Relaxed surfaces of Zr (R-3m)

Miller indices refer to the conventional cell with roughly a = 3.2 Å, c = 23.3 Å. A slab's termination, or an adsorbate's site, needn't be the most stable one. Unless it was free, the lattice is the bulk crystal's, which may come from another functional.

A (01-15) slab (Zr21), relaxed in r2SCAN:
21
Lattice="3.2391 0 0 1.6196 9.0717 0 0 0 29.9728" pbc="T T F"
Zr 1.62 6.426 7.629
Zr 1.62 3.231 7.959
Zr 1.62 0.025 8.14
Zr 3.239 5.057 9.864
Zr 3.239 1.841 10.169
Zr 1.62 7.761 10.422
Zr 1.62 3.566 12.28
Zr 1.62 0.398 12.61
Zr 3.239 6.28 12.86
Zr 3.239 2.131 14.7
Zr 1.62 8.023 14.986
Zr 1.62 4.844 15.273
Zr 1.62 0.694 17.112
Zr 3.239 6.577 17.363
Zr 3.239 3.409 17.693
Zr 1.62 8.285 19.55
Zr 1.62 5.134 19.804
Zr 1.62 1.918 20.109
Zr 3.239 6.95 21.833
Zr 3.239 3.744 22.014
Zr 3.239 0.549 22.344

A (21-34) slab (Zr30), relaxed in r2SCAN:
30
Lattice="7.9959 0 0 1.3122 8.4689 0 0 0 24.615" pbc="T T F"
Zr 2.771 5.332 7.732
Zr 8.672 7.77 7.828
Zr 5.094 1.886 7.888
Zr 3.601 8.454 8.58
Zr 8.048 2.366 8.655
Zr 5.679 4.741 8.797
Zr 2.988 3.205 9.63
Zr 8.617 5.444 9.802
Zr 6.41 7.758 9.839
Zr 3.549 6.16 10.592
Zr 7.999 0.033 10.772
Zr 5.77 2.344 10.82
Zr 2.936 0.69 11.641
Zr 0.67 2.953 11.778
Zr 6.32 5.283 11.888
Zr 3.644 3.704 12.727
Zr 1.298 6.034 12.837
Zr 7.028 8.296 12.974
Zr 0.653 0.485 13.843
Zr 4.195 6.643 13.795
Zr 6.415 2.827 14.023
Zr 3.554 1.229 14.776
Zr 1.347 3.543 14.813
Zr 6.977 5.782 14.985
Zr 4.285 4.246 15.818
Zr 6.363 0.532 16.035
Zr 1.916 6.62 15.96
Zr 4.87 7.101 16.727
Zr 1.292 1.217 16.787
Zr 7.193 3.654 16.883

A (10-14) slab (Zr18), relaxed in r2SCAN:
18
Lattice="3.2391 0 0 0 8.627 0 0 0 28.1883" pbc="T T F"
Zr 0 7.721 7.633
Zr 1.62 5.075 7.92
Zr 0 2.247 8.136
Zr 1.62 0.236 9.968
Zr 0 6.166 10.356
Zr 1.62 3.428 10.515
Zr 0 1.537 12.545
Zr 1.62 7.419 12.836
Zr 0 4.682 13.119
Zr 1.62 2.728 15.07
Zr 0 8.619 15.353
Zr 1.62 5.874 15.643
Zr 0 3.983 17.673
Zr 1.62 1.244 17.832
Zr 0 7.175 18.22
Zr 1.62 5.164 20.052
Zr 0 2.336 20.269
Zr 1.62 8.317 20.555

A (11-29) slab (Zr30), relaxed in r2SCAN:
30
Lattice="5.6104 0 0 -0.9351 9.1675 0 0 0 27.376" pbc="T T F"
Zr 1.017 6.161 7.691
Zr 2.848 0.064 7.808
Zr 1.955 3.109 7.777
Zr 4.724 2.224 8.851
Zr 3.678 5.343 8.857
Zr -0.753 8.349 8.858
Zr 0.911 4.547 10.246
Zr 1.842 1.473 10.332
Zr 1.938 7.579 10.299
Zr 3.772 3.617 11.536
Zr 4.694 0.583 11.559
Zr 4.68 6.674 11.616
Zr 0.9 2.752 13.057
Zr 1.919 5.789 13.081
Zr 0.937 8.861 13.058
Zr 3.691 1.971 14.295
Zr 4.711 5.009 14.319
Zr 3.739 8.067 14.318
Zr 0.93 1.086 15.76
Zr 1.839 4.143 15.84
Zr 0.916 7.177 15.817
Zr 3.769 6.288 17.044
Zr 3.672 0.181 17.077
Zr 4.699 3.214 17.13
Zr 1.933 2.417 18.519
Zr 0.887 5.536 18.525
Zr -0.182 8.579 18.518
Zr 3.656 4.651 19.599
Zr 2.763 7.696 19.568
Zr 4.594 1.599 19.685

A (01-18) slab (Zr24), relaxed in r2SCAN:
24
Lattice="3.2391 0 0 0 10.7886 0 0 0 30.0278" pbc="T T F"
Zr 0 3.474 7.784
Zr 0 6.681 8.084
Zr 0 10.084 8.43
Zr 1.62 1.679 9.63
Zr 1.62 4.894 10.004
Zr 1.62 8.145 10.256
Zr 0 10.528 11.605
Zr 0 3.009 12.033
Zr 0 6.201 12.372
Zr 1.62 8.646 13.584
Zr 1.62 1.055 14.026
Zr 1.62 4.267 14.413
Zr 0 6.704 15.615
Zr 0 9.916 16.001
Zr 0 2.324 16.444
Zr 1.62 4.77 17.656
Zr 1.62 7.961 17.995
Zr 1.62 0.443 18.423
Zr 0 2.826 19.771
Zr 0 6.077 20.024
Zr 0 9.291 20.398
Zr 1.62 0.886 21.598
Zr 1.62 4.29 21.944
Zr 1.62 7.497 22.244

A (1 2 -3 14) slab (Zr36), relaxed in r2SCAN:
36
Lattice="8.57 0 0 0 9.2151 0 0 0 25.0534" pbc="T T F"
Zr 8.481 5.956 7.807
Zr 0.586 2.823 7.879
Zr 1.115 8.979 8.016
Zr 5.561 5.396 8.54
Zr 6.252 2.315 8.631
Zr 6.879 8.381 8.701
Zr 2.333 4.941 9.203
Zr 3.038 1.756 9.336
Zr 3.733 7.848 9.455
Zr 7.893 4.372 10.284
Zr 8.504 1.221 10.446
Zr 0.703 7.286 10.505
Zr 4.878 3.778 11.03
Zr 5.47 0.681 11.105
Zr 6.134 6.784 11.222
Zr 1.874 3.264 11.847
Zr 2.495 0.127 11.983
Zr 3.126 6.195 12.068
Zr 7.28 2.664 12.985
Zr 7.911 8.732 13.071
Zr 8.532 5.594 13.206
Zr 4.272 2.075 13.831
Zr 4.937 8.178 13.949
Zr 5.529 5.081 14.023
Zr 1.133 1.573 14.549
Zr 1.902 7.638 14.608
Zr 2.513 4.487 14.77
Zr 6.673 1.011 15.598
Zr 7.368 7.103 15.717
Zr 8.074 3.918 15.851
Zr 3.527 0.478 16.352
Zr 4.155 6.544 16.422
Zr 4.846 3.463 16.513
Zr 0.722 9.095 17.037
Zr 1.925 2.903 17.247
Zr 1.25 6.036 17.174

A (12-35) slab (Zr30), relaxed in r2SCAN:
30
Lattice="7.9959 0 0 0.6561 8.5448 0 0 0 24.5412" pbc="T T F"
Zr 7.415 3.697 7.815
Zr 2.365 6.968 7.773
Zr 4.289 0.446 7.869
Zr 1.586 1.554 8.611
Zr 4.452 3.433 8.847
Zr 7.286 6.679 8.764
Zr 6.652 1.24 9.515
Zr 1.657 4.791 9.591
Zr 4.406 6.457 9.926
Zr 1.611 7.79 10.599
Zr 6.74 4.324 10.719
Zr 3.743 1.039 10.79
Zr 0.949 2.264 11.586
Zr 3.755 4.045 11.849
Zr 6.698 7.468 11.776
Zr 0.96 5.416 12.692
Zr 6.014 1.993 12.766
Zr 3.766 7.197 12.955
Zr 5.972 5.137 13.822
Zr 0.973 8.422 13.752
Zr 3.104 1.671 13.942
Zr 0.309 3.004 14.615
Zr 3.059 4.67 14.95
Zr 6.06 8.221 15.026
Zr 8.259 6.028 15.694
Zr 5.426 2.782 15.778
Zr 3.13 7.907 15.931
Zr 7.766 0.47 16.672
Zr 5.296 5.764 16.726
Zr 2.35 2.493 16.768

A (1 0 -1 19) slab (Zr45), relaxed in r2SCAN:
45
Lattice="3.2391 0 0 -1.6196 19.3926 0 0 0 31.2699" pbc="T T F"
Zr 1.62 9.155 7.983
Zr 0 2.738 8.108
Zr 0 16.015 8.219
Zr 1.62 5.286 8.407
Zr 0 11.798 8.9
Zr 1.62 18.616 9.157
Zr 0 7.474 9.897
Zr 1.62 14.317 10.129
Zr 1.62 1.784 10.372
Zr 1.62 10.061 10.906
Zr 0 4.462 11.061
Zr 0 16.866 11.186
Zr 0 12.431 12.069
Zr 1.62 19.324 12.326
Zr 1.62 7.009 12.538
Zr 1.62 14.954 13.218
Zr 1.62 2.677 13.276
Zr 0 9.602 13.663
Zr 0 17.503 14.301
Zr 0 5.15 14.454
Zr 1.62 12.134 14.826
Zr 0 0.747 15.326
Zr 1.62 7.71 15.635
Zr 0 14.672 15.944
Zr 1.62 3.285 16.444
Zr 0 10.269 16.816
Zr 1.62 17.309 16.969
Zr 0 5.818 17.607
Zr 1.62 12.742 17.994
Zr 1.62 0.466 18.052
Zr 1.62 8.411 18.732
Zr 0 15.488 18.944
Zr 0 2.988 19.2
Zr 1.62 17.946 20.084
Zr 0 10.958 20.209
Zr 1.62 5.358 20.364
Zr 1.62 13.635 20.898
Zr 1.62 1.103 21.141
Zr 0 7.945 21.372
Zr 0 16.196 22.113
Zr 0 3.622 22.37
Zr 1.62 10.133 22.863
Zr 1.62 18.797 23.051
Zr 0 12.681 23.162
Zr 1.62 6.264 23.287

A (21-31) slab (Zr30), relaxed in r2SCAN:
30
Lattice="7.9959 0 0 -1.9683 8.3409 0 0 0 25.0045" pbc="T T F"
Zr 5.042 1.23 7.79
Zr 5.939 8.151 7.947
Zr 1.098 6.816 8.128
Zr 4.314 4.129 8.615
Zr -0.654 2.953 8.784
Zr 2.31 1.562 9.006
Zr 3.731 7.107 9.746
Zr -1.316 5.931 9.898
Zr 1.662 4.75 10.119
Zr 5.044 1.967 10.743
Zr -0.054 0.657 10.902
Zr 0.975 7.726 11.098
Zr 4.393 4.796 11.8
Zr -0.616 3.591 11.987
Zr 2.308 2.347 12.117
Zr 3.719 7.881 12.888
Zr -1.352 6.637 13.017
Zr 1.635 5.432 13.205
Zr 5.053 2.502 13.906
Zr 0.054 1.229 14.103
Zr 0.984 8.261 14.261
Zr 4.366 5.478 14.885
Zr -0.652 4.297 15.107
Zr 2.296 3.121 15.258
Zr 5.686 0.325 15.998
Zr -1.315 7.274 16.221
Zr 1.714 6.099 16.39
Zr 4.929 3.412 16.876
Zr 0.089 2.077 17.057
Zr 2.953 0.657 17.214

A (11-20) slab (Zr30), relaxed in r2SCAN:
30
Lattice="5.6104 0 0 1.8701 7.7741 0 0 0 29.5761" pbc="T T F"
Zr 0 0 7.648
Zr 2.029 2.654 7.667
Zr 5.451 5.12 7.667
Zr 2.805 0 9.045
Zr 4.628 2.57 9.178
Zr 2.852 5.205 9.178
Zr 0 0 10.738
Zr 1.879 2.574 10.736
Zr 5.601 5.2 10.736
Zr 2.805 0 12.318
Zr 4.677 2.577 12.362
Zr 2.804 5.197 12.362
Zr 0 0 13.984
Zr 1.878 2.573 13.97
Zr 5.603 5.201 13.97
Zr 2.805 0 15.592
Zr 4.683 2.573 15.606
Zr 2.797 5.201 15.606
Zr 1.872 2.577 17.214
Zr 5.609 5.197 17.214
Zr 0 0 17.258
Zr 2.805 0 18.838
Zr 4.685 2.574 18.84
Zr 2.796 5.2 18.84
Zr 1.823 2.57 20.398
Zr 5.657 5.205 20.398
Zr 0 0 20.532
Zr 2.805 0 21.928
Zr 4.834 2.654 21.91
Zr 2.646 5.12 21.91

A (13-41) slab (Zr84), relaxed in r2SCAN:
84
Lattice="10.2909 0 0 5.0024 17.6551 0 0 0 25.8862" pbc="T T F"
Zr 4.922 17.343 7.819
Zr 11.507 5.422 8.017
Zr 8.997 14.284 7.996
Zr 8.275 5.327 8.343
Zr 5.461 14.403 8.349
Zr 1.62 2.251 8.46
Zr 3.027 7.702 8.488
Zr 9.47 11.357 8.462
Zr 10.832 16.547 8.516
Zr 10.216 7.971 8.843
Zr 7.691 16.817 8.884
Zr 4.064 4.832 9.041
Zr 11.783 13.582 9.024
Zr 5.418 10.471 9.241
Zr 8.238 1.489 9.252
Zr 12.348 10.42 9.648
Zr 4.738 1.596 9.714
Zr 6.078 7.169 9.857
Zr 13.586 15.985 9.896
Zr 7.308 12.64 10.182
Zr 9.998 3.759 10.28
Zr 6.818 4.118 10.452
Zr 8.11 9.6 10.539
Zr 4.181 12.973 10.526
Zr 0.496 0.665 10.688
Zr 1.862 6.266 10.872
Zr 9.591 15.075 10.884
Zr 8.869 6.465 11.129
Zr 6.21 15.325 11.199
Zr 2.574 3.182 11.275
Zr 10.231 12.023 11.325
Zr 3.891 8.629 11.543
Zr 11.494 17.46 11.629
Zr 10.894 8.873 11.89
Zr 3.276 0.038 11.989
Zr 4.592 5.505 12.161
Zr 5.838 10.967 12.339
Zr 12.227 14.33 12.295
Zr 8.479 2.124 12.389
Zr 5.244 2.438 12.685
Zr 12.904 11.232 12.677
Zr 6.637 7.916 12.864
Zr 14.264 16.767 13.022
Zr 10.655 4.59 13.201
Zr 7.997 13.452 13.209
Zr 7.42 4.904 13.497
Zr 4.772 13.716 13.548
Zr 8.674 10.354 13.592
Zr 1.015 1.523 13.725
Zr 2.331 6.991 13.897
Zr 10.007 15.81 13.996
Zr 9.407 7.223 14.257
Zr 6.719 16.054 14.343
Zr 3.034 3.846 14.611
Zr 10.67 12.66 14.561
Zr 4.4 9.358 14.687
Zr 7.029 0.563 14.758
Zr 3.746 0.762 15.014
Zr 11.31 9.609 15.002
Zr 5.111 6.363 15.198
Zr 12.79 15.083 15.347
Zr 9.08 2.91 15.434
Zr 6.429 11.71 15.36
Zr 5.9 3.269 15.607
Zr 13.592 12.043 15.704
Zr 7.315 8.698 15.99
Zr 14.823 17.514 16.029
Zr 11.16 5.432 16.172
Zr 8.553 14.264 16.239
Zr 7.66 5.54 16.635
Zr 5.192 14.213 16.645
Zr 1.544 2.196 16.845
Zr 9.118 11.101 16.862
Zr 2.919 7.866 17.003
Zr 10.685 16.713 17.043
Zr 3.988 4.777 17.426
Zr 10.068 8.136 17.371
Zr 11.431 13.327 17.424
Zr 7.583 16.981 17.398
Zr 7.624 1.701 17.543
Zr 5.149 10.281 17.537
Zr 4.391 1.606 17.87
Zr 11.904 10.4 17.89
Zr 5.688 7.341 18.068

A (1 1 -2 12) slab (Zr30), relaxed in r2SCAN:
30
Lattice="5.6104 0 0 1.8701 10.1195 0 0 0 27.0087" pbc="T T F"
Zr 5.717 3.978 7.825
Zr 4.816 6.808 8.173
Zr 3.876 9.983 8.435
Zr 2.907 2.972 8.929
Zr 1.965 5.947 9.182
Zr 6.536 8.967 9.517
Zr 5.791 1.781 9.872
Zr 4.649 4.864 10.531
Zr 3.772 8.005 10.762
Zr 2.889 0.904 11.213
Zr 1.827 3.907 11.654
Zr 6.565 6.919 12
Zr 1.928 9.906 12.451
Zr 4.695 2.819 12.867
Zr 3.692 5.902 13.339
Zr 4.724 8.905 13.67
Zr 1.851 1.868 14.142
Zr 6.488 4.9 14.558
Zr 1.851 7.887 15.009
Zr 4.718 0.78 15.355
Zr 3.657 3.783 15.796
Zr 4.643 6.802 16.246
Zr 3.766 9.942 16.478
Zr 0.754 2.906 17.136
Zr 1.88 5.839 17.491
Zr 6.451 8.86 17.826
Zr 3.639 1.715 18.08
Zr 4.54 4.823 18.574
Zr 3.6 7.999 18.836
Zr 0.829 0.709 19.183
